Relaxed structures from a DFT study of these cases:
- phenol adsorbed on amorphous Si3N4 with 4.3 NH2 and 4.3 NH per nm²
- the reaction phenol → OPh* + H* (by O-H scission, opening one of the surface's Si-N bonds) on amorphous Si3N4 with 4.3 NH2 and 4.3 NH per nm²
- the reaction NH2* + phenol → OPh* + NH3 on amorphous Si3N4 with 4.3 NH2 and 4.3 NH per nm²

They can include metastable forms and reference structures, such as a clean host or a free molecule. Learned potentials proposed many of the starting structures, and made any amorphous part.

A slab (C6H34N46OSi31), relaxed in r2SCAN+rVV10 with the first 39 atoms held:
118
Lattice="10.7284 0 0 0.5929 10.8538 0 0 0 30" pbc="T T F"
H 2.188 4.547 6
H 5.754 2.33 6.18
H 10.494 4.26 6.169
H 3.997 7.335 6.398
H 6.981 8.052 6.418
H 3.483 2.948 6.589
H 6.258 10.457 6.727
H 5.228 4.858 6.786
Si 1.007 4.578 6.898
H 1.956 8.568 7.009
H 10.335 1.802 7.178
N 3.734 6.919 7.282
Si 5.192 1.868 7.478
N 3.711 2.662 7.536
N 8.811 6.255 7.483
H 2.967 10.382 7.474
N 5.474 0.144 7.553
H 8.732 0.884 7.606
H 11.187 8.916 7.608
N 0.959 6.191 7.706
Si 7.428 7.49 7.714
N 8.138 0.096 7.828
Si 4.791 5.75 7.882
Si 2.231 7.385 7.867
N 10.335 8.554 8.019
N 1.193 3.546 8.276
Si 10.277 6.88 8.401
N 3.258 10.443 8.433
Si 10.619 2.415 8.501
N 6.178 6.616 8.522
Si 6.696 0.455 8.708
N 6.376 2.136 8.84
Si 2.89 3.427 8.774
Si 9.291 9.658 8.783
Si 8.696 4.95 8.914
N 7.897 8.588 8.904
N 9.094 3.269 8.985
N 3.942 4.813 9.137
N 2.371 7.853 9.543
Si 2.264 0.795 9.617
N 0.543 1.142 9.564
Si 3.487 9.261 9.63
Si 7.495 3.029 9.84
N 9.802 5.963 9.787
N 7.274 4.742 9.892
N 3.082 2.262 9.996
N 4.979 8.625 9.999
Si 6.638 8.918 10.041
Si 6.425 6.202 10.219
N 7.102 10.531 10.341
N 9.645 10.529 10.31
Si 3.923 5.096 10.821
N 3.426 10.559 10.81
Si 10.525 0.27 10.896
Si 1.963 7.074 11.099
N 7.029 7.594 11.108
N 5.01 6.284 11.248
N 2.298 5.348 11.274
Si 10.027 5.747 11.449
N 7.785 2.459 11.459
Si 8.425 10.341 11.506
Si 3.661 2.447 11.619
N 4.64 3.795 11.606
Si 4.706 7.946 11.62
N 0.966 9.68 11.601
N 10.516 4.109 11.818
N 11.111 7.049 11.764
N 3.032 7.995 12.139
N 4.738 1.267 12.238
N 10.481 1.356 12.271
Si 9.417 2.767 12.278
Si 1.446 4.245 12.346
Si 4.377 10.706 12.268
Si 10.637 8.578 12.416
N 8.967 8.865 12.353
H 5.023 4.064 12.506
N 8.72 6.025 12.513
Si 6.445 1.774 12.557
N 2.224 2.703 12.569
Si 7.922 7.518 12.553
N 5.25 9.278 12.597
Si 2.143 9.375 12.832
N 7.379 0.384 12.892
Si 1.268 1.407 13.224
H 8.595 5.331 13.245
N 2.936 10.84 13.317
H 5.797 9.122 13.44
H 7.873 10.682 13.729
N 6.217 2.798 13.901
N 8.995 3.214 13.9
N 1.545 4.975 13.943
N 0.858 8.822 13.869
H 1.165 5.916 13.974
N 7.079 7.706 14.041
H 6.828 3.58 14.083
H 5.295 2.948 14.284
H 8.426 2.539 14.399
H 9.843 3.334 14.446
H 6.408 7.014 14.354
H 3.126 4.853 14.475
H 1.093 4.412 14.658
H 3.17 7.141 14.69
H 0.942 8.196 14.656
N 0.799 1.891 14.821
H 7.644 7.981 14.833
O 4.031 4.642 14.882
H 10.795 1.316 15.221
C 3.952 6.984 15.423
H 1.582 1.887 15.466
C 4.493 5.702 15.575
H 4.022 9.033 16.03
C 4.448 8.044 16.17
C 5.558 5.51 16.461
H 5.974 4.515 16.571
C 5.495 7.851 17.065
C 6.048 6.581 17.197
H 5.878 8.679 17.649
H 6.868 6.418 17.887

A slab (C6H34N46OSi31), relaxed in r2SCAN+rVV10 with the first 39 atoms held:
118
Lattice="10.7284 0 0 0.5929 10.8538 0 0 0 30" pbc="T T F"
H 2.188 4.547 6
H 5.754 2.33 6.18
H 10.494 4.26 6.169
H 3.997 7.335 6.398
H 6.981 8.052 6.418
H 3.483 2.948 6.589
H 6.258 10.457 6.727
H 5.228 4.858 6.786
Si 1.007 4.578 6.898
H 1.956 8.568 7.009
H 10.335 1.802 7.178
N 3.734 6.919 7.282
Si 5.192 1.868 7.478
N 3.711 2.662 7.536
N 8.811 6.255 7.483
H 2.967 10.382 7.474
N 5.474 0.144 7.553
H 8.732 0.884 7.606
H 11.187 8.916 7.608
N 0.959 6.191 7.706
Si 7.428 7.49 7.714
N 8.138 0.096 7.828
Si 4.791 5.75 7.882
Si 2.231 7.385 7.867
N 10.335 8.554 8.019
N 1.193 3.546 8.276
Si 10.277 6.88 8.401
N 3.258 10.443 8.433
Si 10.619 2.415 8.501
N 6.178 6.616 8.522
Si 6.696 0.455 8.708
N 6.376 2.136 8.84
Si 2.89 3.427 8.774
Si 9.291 9.658 8.783
Si 8.696 4.95 8.914
N 7.897 8.588 8.904
N 9.094 3.269 8.985
N 3.942 4.813 9.137
N 2.371 7.853 9.543
Si 2.265 0.795 9.617
N 0.544 1.142 9.564
Si 3.487 9.262 9.631
Si 7.495 3.029 9.84
N 9.801 5.963 9.787
N 7.275 4.742 9.893
N 3.083 2.262 9.996
N 4.98 8.626 9.999
Si 6.638 8.918 10.041
Si 6.424 6.202 10.219
N 7.101 10.532 10.341
N 9.645 10.53 10.31
Si 3.922 5.095 10.82
N 3.427 10.559 10.81
Si 10.525 0.27 10.896
Si 1.963 7.074 11.099
N 7.026 7.594 11.11
N 5.008 6.284 11.246
N 2.297 5.347 11.274
Si 10.026 5.747 11.448
N 7.785 2.458 11.459
Si 8.425 10.343 11.505
Si 3.661 2.447 11.619
N 4.639 3.795 11.607
Si 4.708 7.945 11.619
N 0.967 9.679 11.599
N 10.515 4.109 11.817
N 11.111 7.049 11.764
N 3.032 7.994 12.139
N 4.738 1.267 12.241
N 10.481 1.355 12.272
Si 9.417 2.766 12.278
Si 1.446 4.244 12.345
Si 4.377 10.706 12.27
Si 10.637 8.579 12.414
N 8.967 8.866 12.35
H 5.021 4.067 12.506
N 8.718 6.024 12.511
Si 6.444 1.775 12.558
N 2.223 2.702 12.569
Si 7.923 7.519 12.553
N 5.25 9.277 12.598
Si 2.143 9.374 12.831
N 7.378 0.384 12.892
Si 1.268 1.406 13.224
H 8.596 5.333 13.245
N 2.935 10.838 13.317
H 5.794 9.118 13.442
H 7.87 10.68 13.728
N 6.223 2.802 13.902
N 8.997 3.214 13.901
N 1.544 4.975 13.942
N 0.856 8.823 13.868
H 1.166 5.917 13.971
N 7.094 7.715 14.047
H 6.841 3.58 14.076
H 5.303 2.965 14.283
H 8.431 2.537 14.401
H 9.846 3.337 14.444
H 6.46 7.009 14.398
H 3.124 4.85 14.473
H 1.09 4.413 14.657
H 3.16 7.137 14.699
H 0.939 8.195 14.654
N 0.8 1.893 14.821
H 7.658 8.054 14.814
O 4.03 4.64 14.877
H 10.796 1.319 15.223
C 3.949 6.98 15.425
H 1.584 1.889 15.466
C 4.496 5.699 15.568
H 4.024 9.028 16.032
C 4.452 8.04 16.167
C 5.57 5.507 16.443
H 5.99 4.513 16.545
C 5.507 7.847 17.053
C 6.064 6.577 17.178
H 5.895 8.675 17.632
H 6.893 6.415 17.857

A slab (C6H34N46OSi31), relaxed in r2SCAN+rVV10 with the first 39 atoms held:
118
Lattice="10.7284 0 0 0.5929 10.8538 0 0 0 30" pbc="T T F"
H 2.188 4.547 6
H 5.754 2.33 6.18
H 10.494 4.26 6.169
H 3.997 7.335 6.398
H 6.981 8.052 6.418
H 3.483 2.948 6.589
H 6.258 10.457 6.727
H 5.228 4.858 6.786
Si 1.007 4.578 6.898
H 1.956 8.568 7.009
H 10.335 1.802 7.178
N 3.734 6.919 7.282
Si 5.192 1.868 7.478
N 3.711 2.662 7.536
N 8.811 6.255 7.483
H 2.967 10.382 7.474
N 5.474 0.144 7.553
H 8.732 0.884 7.606
H 11.187 8.916 7.608
N 0.959 6.191 7.706
Si 7.428 7.49 7.714
N 8.138 0.096 7.828
Si 4.791 5.75 7.882
Si 2.231 7.385 7.867
N 10.335 8.554 8.019
N 1.193 3.546 8.276
Si 10.277 6.88 8.401
N 3.258 10.443 8.433
Si 10.619 2.415 8.501
N 6.178 6.616 8.522
Si 6.696 0.455 8.708
N 6.376 2.136 8.84
Si 2.89 3.427 8.774
Si 9.291 9.658 8.783
Si 8.696 4.95 8.914
N 7.897 8.588 8.904
N 9.094 3.269 8.985
N 3.942 4.813 9.137
N 2.371 7.853 9.543
Si 2.259 0.795 9.617
N 0.537 1.135 9.561
Si 3.485 9.262 9.63
Si 7.497 3.029 9.838
N 9.803 5.96 9.787
N 7.275 4.741 9.894
N 3.071 2.264 10.002
N 4.978 8.628 10.001
Si 6.638 8.916 10.04
Si 6.423 6.201 10.215
N 7.101 10.529 10.343
N 9.644 10.513 10.318
Si 3.922 5.1 10.821
N 3.422 10.559 10.808
Si 10.523 0.265 10.898
Si 1.961 7.076 11.099
N 7.038 7.588 11.096
N 5.01 6.288 11.242
N 2.294 5.351 11.265
N 7.792 2.458 11.455
Si 10.033 5.75 11.451
Si 8.421 10.329 11.513
Si 3.658 2.451 11.625
N 4.629 3.799 11.605
Si 4.697 7.945 11.619
N 0.96 9.682 11.618
N 10.526 4.115 11.829
N 11.109 7.056 11.762
N 3.03 7.995 12.143
N 4.741 1.268 12.238
N 10.484 1.36 12.265
Si 9.428 2.77 12.274
Si 4.378 10.707 12.262
Si 1.459 4.257 12.36
Si 10.631 8.577 12.431
N 8.952 8.855 12.381
Si 6.454 1.774 12.543
H 5.077 4.029 12.488
N 8.739 6.031 12.529
N 2.225 2.708 12.593
Si 7.903 7.503 12.551
N 5.26 9.279 12.587
Si 2.143 9.369 12.844
N 7.383 0.384 12.894
Si 1.267 1.399 13.227
H 8.553 5.304 13.212
N 2.942 10.838 13.316
H 5.752 9.123 13.461
H 7.859 10.675 13.725
N 6.208 2.862 13.823
N 9.007 3.213 13.9
N 1.58 5.039 13.931
H 1.132 5.951 13.938
N 0.859 8.814 13.881
N 6.981 7.606 14.017
H 6.896 3.522 14.146
H 6.223 6.941 14.146
H 8.499 2.503 14.416
H 5.417 2.77 14.442
H 9.848 3.415 14.431
H 3.238 5.441 14.405
H 0.965 8.167 14.649
H 1.2 4.483 14.691
N 0.769 1.822 14.834
O 4.131 5.704 14.781
H 7.542 7.623 14.859
H 10.664 1.326 15.13
H 3 3.355 15.324
H 1.488 1.637 15.524
C 4.504 4.832 15.738
C 3.842 3.616 15.952
H 6.117 6.093 16.366
C 5.619 5.143 16.52
C 4.302 2.734 16.923
H 3.789 1.79 17.068
C 6.071 4.249 17.48
C 5.42 3.038 17.691
H 6.941 4.505 18.074
H 5.776 2.345 18.441

A slab (C6H34N46OSi31), relaxed in r2SCAN+rVV10 with the first 39 atoms held:
118
Lattice="10.7284 0 0 0.5929 10.8538 0 0 0 30" pbc="T T F"
H 2.188 4.547 6
H 5.754 2.33 6.18
H 10.494 4.26 6.169
H 3.997 7.335 6.398
H 6.981 8.052 6.418
H 3.483 2.948 6.589
H 6.258 10.457 6.727
H 5.228 4.858 6.786
Si 1.007 4.578 6.898
H 1.956 8.568 7.009
H 10.335 1.802 7.178
N 3.734 6.919 7.282
Si 5.192 1.868 7.478
N 3.711 2.662 7.536
N 8.811 6.255 7.483
H 2.967 10.382 7.474
N 5.474 0.144 7.553
H 8.732 0.884 7.606
H 11.187 8.916 7.608
N 0.959 6.191 7.706
Si 7.428 7.49 7.714
N 8.138 0.096 7.828
Si 4.791 5.75 7.882
Si 2.231 7.385 7.867
N 10.335 8.554 8.019
N 1.193 3.546 8.276
Si 10.277 6.88 8.401
N 3.258 10.443 8.433
Si 10.619 2.415 8.501
N 6.178 6.616 8.522
Si 6.696 0.455 8.708
N 6.376 2.136 8.84
Si 2.89 3.427 8.774
Si 9.291 9.658 8.783
Si 8.696 4.95 8.914
N 7.897 8.588 8.904
N 9.094 3.269 8.985
N 3.942 4.813 9.137
N 2.371 7.853 9.543
Si 2.259 0.795 9.617
N 0.536 1.135 9.561
Si 3.485 9.262 9.63
Si 7.497 3.029 9.837
N 9.803 5.96 9.787
N 7.275 4.741 9.894
N 3.07 2.264 10.003
N 4.978 8.629 10.002
Si 6.638 8.916 10.04
Si 6.422 6.201 10.215
N 7.101 10.529 10.343
N 9.644 10.512 10.318
Si 3.921 5.1 10.821
N 3.421 10.559 10.809
Si 10.523 0.264 10.898
Si 1.961 7.076 11.099
N 7.037 7.587 11.096
N 5.009 6.288 11.242
N 2.294 5.35 11.264
N 7.793 2.457 11.454
Si 10.033 5.75 11.451
Si 8.421 10.328 11.513
Si 3.658 2.451 11.625
N 4.629 3.799 11.604
Si 4.697 7.945 11.619
N 0.96 9.681 11.618
N 10.525 4.115 11.827
N 11.109 7.056 11.762
N 3.029 7.995 12.143
N 4.741 1.268 12.238
N 10.485 1.36 12.265
Si 9.429 2.769 12.273
Si 4.377 10.707 12.262
Si 1.458 4.257 12.359
Si 10.63 8.576 12.432
N 8.952 8.854 12.382
Si 6.455 1.774 12.542
H 5.08 4.026 12.486
N 8.74 6.032 12.531
N 2.225 2.709 12.594
Si 7.902 7.502 12.552
N 5.26 9.279 12.588
Si 2.142 9.368 12.844
N 7.384 0.384 12.895
Si 1.266 1.399 13.227
H 8.551 5.301 13.21
N 2.942 10.837 13.316
H 5.748 9.124 13.464
H 7.857 10.674 13.724
N 6.211 2.867 13.818
N 9.008 3.212 13.9
N 1.575 5.041 13.929
H 1.121 5.95 13.936
N 0.858 8.813 13.881
N 6.978 7.601 14.018
H 6.904 3.524 14.138
H 6.215 6.941 14.14
H 8.501 2.5 14.415
H 5.425 2.775 14.442
H 9.85 3.412 14.43
H 3.224 5.454 14.403
H 1.198 4.484 14.691
H 0.964 8.168 14.65
N 0.767 1.824 14.833
O 4.113 5.72 14.788
H 7.541 7.597 14.859
H 10.669 1.32 15.133
H 3.02 3.34 15.257
H 1.489 1.654 15.524
C 4.484 4.836 15.735
C 3.841 3.604 15.911
H 6.061 6.113 16.42
C 5.579 5.151 16.545
C 4.298 2.71 16.872
H 3.801 1.753 16.986
C 6.029 4.245 17.495
C 5.394 3.019 17.668
H 6.882 4.503 18.112
H 5.749 2.316 18.411

A slab (C6H34N46OSi31), relaxed in r2SCAN+rVV10 with the first 39 atoms held:
118
Lattice="10.7284 0 0 0.5929 10.8538 0 0 0 30" pbc="T T F"
H 2.188 4.547 6
H 5.754 2.33 6.18
H 10.494 4.26 6.169
H 3.997 7.335 6.398
H 6.981 8.052 6.418
H 3.483 2.948 6.589
H 6.258 10.457 6.727
H 5.228 4.858 6.786
Si 1.007 4.578 6.898
H 1.956 8.568 7.009
H 10.335 1.802 7.178
N 3.734 6.919 7.282
Si 5.192 1.868 7.478
N 3.711 2.662 7.536
N 8.811 6.255 7.483
H 2.967 10.382 7.474
N 5.474 0.144 7.553
H 8.732 0.884 7.606
H 11.187 8.916 7.608
N 0.959 6.191 7.706
Si 7.428 7.49 7.714
N 8.138 0.096 7.828
Si 4.791 5.75 7.882
Si 2.231 7.385 7.867
N 10.335 8.554 8.019
N 1.193 3.546 8.276
Si 10.277 6.88 8.401
N 3.258 10.443 8.433
Si 10.619 2.415 8.501
N 6.178 6.616 8.522
Si 6.696 0.455 8.708
N 6.376 2.136 8.84
Si 2.89 3.427 8.774
Si 9.291 9.658 8.783
Si 8.696 4.95 8.914
N 7.897 8.588 8.904
N 9.094 3.269 8.985
N 3.942 4.813 9.137
N 2.371 7.853 9.543
Si 2.256 0.796 9.612
N 0.537 1.145 9.568
Si 3.475 9.263 9.64
Si 7.491 3.032 9.844
N 9.797 5.97 9.788
N 7.277 4.75 9.9
N 3.079 2.261 9.993
N 4.975 8.64 9.992
Si 6.624 8.931 10.011
Si 6.407 6.205 10.22
N 7.101 10.534 10.338
N 9.648 10.524 10.302
Si 3.922 5.082 10.821
N 3.396 10.564 10.812
Si 10.523 0.263 10.899
Si 1.999 7.08 11.111
N 6.939 7.641 11.147
N 4.994 6.276 11.229
N 2.305 5.345 11.283
Si 10.044 5.753 11.449
N 7.771 2.458 11.464
Si 8.43 10.3 11.489
Si 3.65 2.438 11.617
N 4.638 3.782 11.618
Si 4.786 7.949 11.635
N 0.957 9.671 11.61
N 10.516 4.105 11.804
N 0.412 7.041 11.764
N 3.075 8.021 12.141
N 4.718 1.245 12.227
N 10.456 1.35 12.278
Si 9.41 2.773 12.272
Si 1.444 4.242 12.348
N 8.963 8.821 12.304
Si 4.327 10.702 12.28
Si 10.634 8.557 12.411
Si 6.424 1.744 12.541
H 4.98 4.068 12.53
N 8.752 6.039 12.526
N 2.21 2.693 12.565
Si 7.892 7.492 12.574
N 5.218 9.287 12.695
Si 2.131 9.361 12.847
N 7.274 0.287 12.86
H 6.178 9.566 12.875
Si 1.247 1.407 13.229
H 8.525 5.272 13.154
N 2.902 10.837 13.327
H 8.14 10.826 13.778
N 6.233 2.741 13.914
N 8.983 3.246 13.883
N 1.539 4.964 13.945
N 0.842 8.803 13.872
H 6.766 3.59 14.02
H 1.173 5.91 13.981
N 7.004 7.45 14.013
H 5.312 2.851 14.315
H 6.196 7.998 14.255
H 8.368 2.627 14.399
H 9.821 3.372 14.44
H 3.141 4.806 14.486
H 1.086 4.403 14.661
H 3.198 7.086 14.745
H 0.916 8.183 14.664
N 0.782 1.906 14.821
H 7.281 6.849 14.773
O 4.034 4.575 14.893
H 10.778 1.339 15.233
H 1.566 1.912 15.464
C 3.972 6.906 15.482
C 4.499 5.618 15.615
H 4.072 8.946 16.117
C 4.482 7.949 16.244
C 5.551 5.395 16.507
H 5.951 4.392 16.605
C 5.525 7.729 17.138
C 6.057 6.448 17.258
H 5.925 8.546 17.727
H 6.871 6.264 17.95

A slab (C6H34N46OSi31), relaxed in r2SCAN+rVV10 with the first 39 atoms held:
118
Lattice="10.7284 0 0 0.5929 10.8538 0 0 0 30" pbc="T T F"
H 2.188 4.547 6
H 5.754 2.33 6.18
H 10.494 4.26 6.169
H 3.997 7.335 6.398
H 6.981 8.052 6.418
H 3.483 2.948 6.589
H 6.258 10.457 6.727
H 5.228 4.858 6.786
Si 1.007 4.578 6.898
H 1.956 8.568 7.009
H 10.335 1.802 7.178
N 3.734 6.919 7.282
Si 5.192 1.868 7.478
N 3.711 2.662 7.536
N 8.811 6.255 7.483
H 2.967 10.382 7.474
N 5.474 0.144 7.553
H 8.732 0.884 7.606
H 11.187 8.916 7.608
N 0.959 6.191 7.706
Si 7.428 7.49 7.714
N 8.138 0.096 7.828
Si 4.791 5.75 7.882
Si 2.231 7.385 7.867
N 10.335 8.554 8.019
N 1.193 3.546 8.276
Si 10.277 6.88 8.401
N 3.258 10.443 8.433
Si 10.619 2.415 8.501
N 6.178 6.616 8.522
Si 6.696 0.455 8.708
N 6.376 2.136 8.84
Si 2.89 3.427 8.774
Si 9.291 9.658 8.783
Si 8.696 4.95 8.914
N 7.897 8.588 8.904
N 9.094 3.269 8.985
N 3.942 4.813 9.137
N 2.371 7.853 9.543
Si 2.261 0.795 9.615
N 0.539 1.138 9.563
Si 3.486 9.261 9.63
Si 7.495 3.03 9.838
N 9.804 5.961 9.788
N 7.275 4.742 9.894
N 3.077 2.263 9.997
N 4.979 8.622 9.995
Si 6.636 8.917 10.039
Si 6.423 6.202 10.216
N 7.103 10.53 10.344
N 9.646 10.516 10.317
Si 3.92 5.102 10.82
N 3.428 10.562 10.805
Si 10.527 0.261 10.9
Si 1.962 7.081 11.105
N 7.035 7.591 11.1
N 5.012 6.286 11.246
N 2.296 5.353 11.271
N 7.786 2.462 11.46
Si 10.036 5.751 11.451
Si 8.425 10.331 11.511
Si 3.66 2.448 11.617
N 4.634 3.797 11.598
Si 4.699 7.945 11.618
N 0.966 9.68 11.618
N 10.526 4.115 11.83
N 11.111 7.055 11.77
N 3.033 8.005 12.139
N 4.743 1.269 12.237
N 10.483 1.359 12.268
Si 9.429 2.77 12.275
Si 4.376 10.708 12.26
Si 1.463 4.252 12.36
Si 10.636 8.579 12.438
N 8.956 8.857 12.378
Si 6.449 1.772 12.546
H 5.083 4.039 12.474
N 8.736 6.029 12.526
Si 7.91 7.505 12.549
N 2.229 2.7 12.577
N 5.26 9.283 12.581
N 7.383 0.385 12.895
Si 2.143 9.368 12.859
Si 1.271 1.399 13.222
H 8.558 5.306 13.215
N 2.944 10.842 13.312
H 5.857 9.153 13.39
H 7.883 10.685 13.734
N 6.194 2.833 13.861
N 8.996 3.204 13.902
N 0.852 8.825 13.885
N 1.581 4.959 13.961
N 6.998 7.626 14.02
H 1.055 5.822 14.066
H 6.859 3.523 14.17
H 6.241 6.965 14.174
H 8.502 2.477 14.407
H 5.324 2.829 14.365
H 9.838 3.402 14.435
H 3.159 5.615 14.516
H 1.275 4.301 14.673
H 0.955 8.22 14.688
N 0.791 1.84 14.832
O 3.898 6.195 14.861
H 7.561 7.669 14.86
H 10.73 1.297 15.165
H 4.779 8.599 15.183
H 1.546 1.699 15.495
C 3.354 7.097 15.714
C 3.924 8.368 15.804
H 1.823 5.796 16.484
C 2.244 6.793 16.512
C 3.38 9.32 16.654
H 3.829 10.306 16.694
C 1.705 7.758 17.355
C 2.263 9.029 17.429
H 0.845 7.507 17.966
H 1.838 9.777 18.085

A slab (H28N46Si31), relaxed in r2SCAN+rVV10 with the first 39 atoms held:
105
Lattice="10.7284 0 0 0.5929 10.8538 0 0 0 30" pbc="T T F"
H 2.188 4.547 6
H 5.754 2.33 6.18
H 10.494 4.261 6.169
H 3.997 7.335 6.398
H 6.981 8.052 6.417
H 3.483 2.948 6.589
H 6.258 10.457 6.727
H 5.228 4.859 6.786
Si 1.007 4.577 6.898
H 1.956 8.568 7.009
H 10.335 1.802 7.178
N 3.734 6.919 7.282
Si 5.192 1.868 7.478
N 3.711 2.662 7.536
N 8.811 6.255 7.483
H 2.967 10.382 7.474
N 5.474 0.144 7.553
H 8.732 0.884 7.606
H 11.187 8.916 7.608
N 0.959 6.191 7.706
Si 7.428 7.49 7.714
N 8.138 0.096 7.828
Si 4.791 5.75 7.882
Si 2.231 7.385 7.867
N 10.335 8.554 8.019
N 1.193 3.546 8.275
Si 10.277 6.88 8.401
N 3.258 10.443 8.433
Si 10.619 2.415 8.501
N 6.178 6.616 8.522
Si 6.697 0.455 8.707
N 6.376 2.136 8.839
Si 2.889 3.427 8.774
Si 9.291 9.658 8.783
Si 8.696 4.95 8.914
N 7.897 8.588 8.904
N 9.094 3.269 8.985
N 3.942 4.813 9.137
N 2.371 7.853 9.543
Si 2.262 0.795 9.617
N 0.54 1.136 9.559
Si 3.485 9.262 9.629
Si 7.499 3.027 9.839
N 9.795 5.971 9.783
N 7.277 4.74 9.897
N 3.078 2.261 9.998
N 4.979 8.625 9.997
Si 6.638 8.918 10.039
Si 6.423 6.198 10.214
N 7.103 10.531 10.344
N 9.648 10.521 10.317
Si 3.921 5.09 10.826
N 3.427 10.559 10.809
Si 10.53 0.269 10.903
Si 1.964 7.062 11.103
N 7.032 7.59 11.099
N 5.012 6.28 11.247
N 2.296 5.337 11.284
Si 10.03 5.746 11.438
N 7.794 2.454 11.458
Si 8.427 10.338 11.509
Si 3.651 2.447 11.626
N 4.636 3.788 11.6
Si 4.703 7.942 11.611
N 0.963 9.676 11.612
N 10.511 4.111 11.778
N 11.109 7.047 11.761
N 3.036 7.985 12.143
N 4.74 1.269 12.248
N 10.499 1.358 12.272
Si 9.449 2.761 12.266
Si 4.378 10.703 12.267
Si 1.426 4.236 12.369
Si 10.636 8.571 12.423
N 8.958 8.86 12.373
Si 6.455 1.772 12.542
H 5.106 4.004 12.475
N 8.734 6.031 12.518
Si 7.915 7.511 12.542
N 2.214 2.699 12.577
N 5.264 9.275 12.583
Si 2.144 9.357 12.835
N 7.388 0.386 12.9
H 8.518 5.303 13.188
Si 1.296 1.387 13.272
N 2.945 10.811 13.319
H 5.759 9.114 13.454
H 7.867 10.672 13.726
N 6.221 2.894 13.817
N 9.08 3.225 13.907
N 0.862 8.798 13.876
N 1.294 4.831 13.997
N 7.025 7.628 14.031
H 1.055 5.811 14.083
H 7.032 3.368 14.192
H 6.386 6.868 14.237
H 9.849 3.768 14.293
H 8.871 2.453 14.529
H 5.501 2.705 14.497
H 2.087 4.623 14.591
H 0.973 8.115 14.611
H 7.607 7.783 14.844
N 0.993 1.659 14.932
H 0.389 2.398 15.249
H 0.888 0.827 15.493

A slab (C6H31N45OSi31), relaxed in r2SCAN+rVV10 with the first 39 atoms held:
114
Lattice="10.7284 0 0 0.5929 10.8538 0 0 0 30" pbc="T T F"
H 2.188 4.547 6
H 5.754 2.33 6.18
H 10.494 4.261 6.169
H 3.997 7.335 6.398
H 6.981 8.052 6.417
H 3.483 2.948 6.589
H 6.258 10.457 6.727
H 5.228 4.859 6.786
Si 1.007 4.577 6.898
H 1.956 8.568 7.009
H 10.335 1.802 7.178
N 3.734 6.919 7.282
Si 5.192 1.868 7.478
N 3.711 2.662 7.536
N 8.811 6.255 7.483
H 2.967 10.382 7.474
N 5.474 0.144 7.553
H 8.732 0.884 7.606
H 11.187 8.916 7.608
N 0.959 6.191 7.706
Si 7.428 7.49 7.714
N 8.138 0.096 7.828
Si 4.791 5.75 7.882
Si 2.231 7.385 7.867
N 10.335 8.554 8.019
N 1.193 3.546 8.275
Si 10.277 6.88 8.401
N 3.258 10.443 8.433
Si 10.619 2.415 8.501
N 6.178 6.616 8.522
Si 6.697 0.455 8.707
N 6.376 2.136 8.839
Si 2.889 3.427 8.774
Si 9.291 9.658 8.783
Si 8.696 4.95 8.914
N 7.897 8.588 8.904
N 9.094 3.269 8.985
N 3.942 4.813 9.137
N 2.371 7.853 9.543
Si 2.263 0.795 9.616
N 0.54 1.136 9.561
Si 3.485 9.26 9.629
Si 7.499 3.028 9.84
N 9.796 5.969 9.784
N 7.275 4.74 9.893
N 3.077 2.262 10
N 4.98 8.626 9.999
Si 6.639 8.917 10.039
Si 6.424 6.199 10.216
N 7.102 10.531 10.346
N 9.645 10.52 10.316
Si 3.92 5.094 10.824
N 3.43 10.56 10.806
Si 10.528 0.26 10.896
Si 1.964 7.063 11.103
N 7.033 7.59 11.1
N 5.012 6.283 11.247
N 2.296 5.339 11.274
Si 10.031 5.743 11.44
N 7.796 2.458 11.461
Si 8.425 10.335 11.511
Si 3.658 2.451 11.624
N 4.639 3.792 11.599
Si 4.703 7.943 11.615
N 0.965 9.673 11.607
N 10.52 4.11 11.789
N 11.109 7.046 11.761
N 3.036 7.99 12.143
N 4.741 1.272 12.254
N 10.493 1.351 12.272
Si 9.443 2.772 12.279
Si 4.38 10.705 12.26
Si 1.437 4.252 12.384
Si 10.636 8.569 12.424
N 8.959 8.859 12.372
H 5.114 4.014 12.469
N 8.724 6.02 12.508
Si 7.918 7.506 12.543
Si 6.46 1.776 12.551
N 2.224 2.703 12.585
N 5.259 9.278 12.588
Si 2.141 9.359 12.84
N 7.39 0.386 12.899
Si 1.279 1.388 13.207
H 8.572 5.321 13.227
N 2.936 10.83 13.309
H 5.77 9.12 13.451
H 7.895 10.685 13.737
N 6.227 2.889 13.827
N 9.074 3.213 13.921
N 0.859 8.805 13.871
N 1.34 4.883 13.988
N 7.038 7.635 14.035
H 1.14 5.87 14.075
H 7.021 3.389 14.203
H 9.899 3.651 14.329
H 6.416 6.871 14.269
H 8.844 2.417 14.506
H 5.454 2.778 14.465
H 2.075 4.619 14.631
O 0.791 1.747 14.748
H 0.95 8.171 14.65
H 7.621 7.829 14.839
H 3.447 1.494 15.015
C 2.949 2.027 15.814
C 1.561 2.185 15.777
C 0.913 2.829 16.831
H 10.564 2.941 16.788
H 4.745 2.39 16.923
C 3.669 2.527 16.894
C 3.027 3.183 17.937
C 1.644 3.325 17.9
H 1.128 3.829 18.709
H 3.595 3.571 18.773
